Relaxed structures from a DFT study of Hf on Mo's site in Mo (Im-3m)

They can include metastable forms and reference structures, such as a clean host or a free molecule. Learned potentials proposed many of the starting structures, and made any amorphous part.

A periodic cell (HfMo215), relaxed in r2SCAN:
216
Lattice="-9.4532 9.4532 9.4532 9.4532 -9.4532 9.4532 9.4532 9.4532 -9.4532" pbc="T T T"
Mo 7.848 7.848 -7.848
Mo 6.304 6.304 -6.304
Mo 9.453 6.294 -6.294
Mo 6.294 9.453 -6.294
Mo 4.727 4.727 -4.727
Mo 7.878 4.727 -4.727
Mo 11.028 4.727 -4.727
Mo 4.727 7.878 -4.727
Mo 7.878 7.878 -4.715
Mo 4.727 11.028 -4.727
Mo 6.301 3.151 -3.151
Mo 9.453 3.15 -3.15
Mo 12.605 3.151 -3.151
Mo 3.151 6.301 -3.151
Mo 6.302 6.302 -3.152
Mo 3.15 9.453 -3.15
Mo 3.151 12.605 -3.151
Mo 3.15 3.15 -3.15
Mo 9.453 6.301 -3.148
Mo 6.301 9.453 -3.148
Mo 1.605 1.605 -1.605
Mo 4.738 1.576 -1.576
Mo 7.88 1.576 -1.576
Mo 11.026 1.576 -1.576
Mo 14.169 1.576 -1.576
Mo 1.576 4.738 -1.576
Mo 4.726 4.726 -1.575
Mo 7.878 4.727 -1.575
Mo 11.029 4.727 -1.575
Mo 1.576 7.88 -1.576
Mo 4.727 7.878 -1.575
Mo 7.877 7.877 -1.573
Mo 1.576 11.026 -1.576
Mo 4.727 11.029 -1.575
Mo 1.576 14.169 -1.576
Hf 0 0 0
Mo 3.16 0 0
Mo 6.307 0 0
Mo 9.453 0 0
Mo 12.599 0 0
Mo 15.746 0 0
Mo 0 3.16 0
Mo 3.159 3.159 0
Mo 6.305 3.152 0
Mo 9.453 3.152 0
Mo 12.601 3.152 0
Mo 0 6.307 0
Mo 3.152 6.305 0
Mo 6.303 6.303 0
Mo 9.453 6.301 0
Mo 0 9.453 0
Mo 3.152 9.453 0
Mo 6.301 9.453 0
Mo 0 12.599 0
Mo 3.152 12.601 0
Mo 0 15.746 0
Mo 1.605 -1.605 1.605
Mo 4.738 -1.576 1.576
Mo 7.88 -1.576 1.576
Mo 11.026 -1.576 1.576
Mo 14.169 -1.576 1.576
Mo -1.605 1.605 1.605
Mo 1.605 1.605 1.605
Mo 4.738 1.576 1.576
Mo 7.88 1.576 1.576
Mo 11.026 1.576 1.576
Mo 14.169 1.576 1.576
Mo -1.576 4.738 1.576
Mo 1.576 4.738 1.576
Mo 4.726 4.726 1.575
Mo 7.878 4.727 1.575
Mo 11.029 4.727 1.575
Mo -1.576 7.88 1.576
Mo 1.576 7.88 1.576
Mo 4.727 7.878 1.575
Mo 7.877 7.877 1.573
Mo -1.576 11.026 1.576
Mo 1.576 11.026 1.576
Mo 4.727 11.029 1.575
Mo -1.576 14.169 1.576
Mo 1.576 14.169 1.576
Mo 3.15 -3.15 3.15
Mo -3.15 3.15 3.15
Mo 3.15 3.15 3.15
Mo 9.453 6.301 3.148
Mo 6.301 9.453 3.148
Mo 6.301 -3.151 3.151
Mo 9.453 -3.15 3.15
Mo 12.605 -3.151 3.151
Mo 0 0 3.16
Mo 3.159 0 3.159
Mo 6.305 0 3.152
Mo 9.453 0 3.152
Mo 12.601 0 3.152
Mo 0 3.159 3.159
Mo 6.301 3.151 3.151
Mo 9.453 3.15 3.15
Mo 12.605 3.151 3.151
Mo -3.151 6.301 3.151
Mo 0 6.305 3.152
Mo 3.151 6.301 3.151
Mo 6.302 6.302 3.152
Mo -3.15 9.453 3.15
Mo 0 9.453 3.152
Mo 3.15 9.453 3.15
Mo -3.151 12.605 3.151
Mo 0 12.601 3.152
Mo 3.151 12.605 3.151
Mo 4.727 -4.727 4.727
Mo 7.878 -4.727 4.727
Mo 11.028 -4.727 4.727
Mo 1.576 -1.576 4.738
Mo 4.726 -1.575 4.726
Mo 7.878 -1.575 4.727
Mo 11.029 -1.575 4.727
Mo -1.576 1.576 4.738
Mo 1.576 1.576 4.738
Mo 4.726 1.575 4.726
Mo 7.878 1.575 4.727
Mo 11.029 1.575 4.727
Mo -4.727 4.727 4.727
Mo -1.575 4.726 4.726
Mo 1.575 4.726 4.726
Mo 4.727 4.727 4.727
Mo 7.878 4.727 4.727
Mo 11.028 4.727 4.727
Mo -4.727 7.878 4.727
Mo -1.575 7.878 4.727
Mo 1.575 7.878 4.727
Mo 4.727 7.878 4.727
Mo 7.878 7.878 4.715
Mo -4.727 11.028 4.727
Mo -1.575 11.029 4.727
Mo 1.575 11.029 4.727
Mo 4.727 11.028 4.727
Mo 6.304 -6.304 6.304
Mo 9.453 -6.294 6.294
Mo 3.151 -3.151 6.301
Mo 6.302 -3.152 6.302
Mo 9.453 -3.148 6.301
Mo 0 0 6.307
Mo 3.152 0 6.305
Mo 6.303 0 6.303
Mo 9.453 0 6.301
Mo 9.453 3.148 6.301
Mo -3.151 3.151 6.301
Mo 0 3.152 6.305
Mo 3.151 3.151 6.301
Mo 6.302 3.152 6.302
Mo -6.304 6.304 6.304
Mo -3.152 6.302 6.302
Mo 0 6.303 6.303
Mo 3.152 6.302 6.302
Mo 6.304 6.304 6.304
Mo 9.453 6.294 6.294
Mo -6.294 9.453 6.294
Mo -3.148 9.453 6.301
Mo 0 9.453 6.301
Mo 3.148 9.453 6.301
Mo 6.294 9.453 6.294
Mo 7.848 -7.848 7.848
Mo -7.848 7.848 7.848
Mo 7.848 7.848 7.848
Mo 4.727 -4.727 7.878
Mo 7.878 -4.715 7.878
Mo 1.576 -1.576 7.88
Mo 4.727 -1.575 7.878
Mo 7.877 -1.573 7.877
Mo -1.576 1.576 7.88
Mo 1.576 1.576 7.88
Mo 4.727 1.575 7.878
Mo 7.877 1.573 7.877
Mo -4.727 4.727 7.878
Mo -1.575 4.727 7.878
Mo 1.575 4.727 7.878
Mo 4.727 4.727 7.878
Mo 7.878 4.715 7.878
Mo -4.715 7.878 7.878
Mo -1.573 7.877 7.877
Mo 1.573 7.877 7.877
Mo 4.715 7.878 7.878
Mo 6.294 -6.294 9.453
Mo 3.15 -3.15 9.453
Mo 6.301 -3.148 9.453
Mo 0 0 9.453
Mo 3.152 0 9.453
Mo 6.301 0 9.453
Mo 6.301 3.148 9.453
Mo -3.15 3.15 9.453
Mo 0 3.152 9.453
Mo 3.15 3.15 9.453
Mo -6.294 6.294 9.453
Mo -3.148 6.301 9.453
Mo 0 6.301 9.453
Mo 3.148 6.301 9.453
Mo 6.294 6.294 9.453
Mo 4.727 -4.727 11.028
Mo 1.576 -1.576 11.026
Mo 4.727 -1.575 11.029
Mo -1.576 1.576 11.026
Mo 1.576 1.576 11.026
Mo 4.727 1.575 11.029
Mo -4.727 4.727 11.028
Mo -1.575 4.727 11.029
Mo 1.575 4.727 11.029
Mo 4.727 4.727 11.028
Mo 3.151 -3.151 12.605
Mo 0 0 12.599
Mo 3.152 0 12.601
Mo -3.151 3.151 12.605
Mo 0 3.152 12.601
Mo 3.151 3.151 12.605
Mo 1.576 -1.576 14.169
Mo -1.576 1.576 14.169
Mo 1.576 1.576 14.169
Mo 0 0 15.746
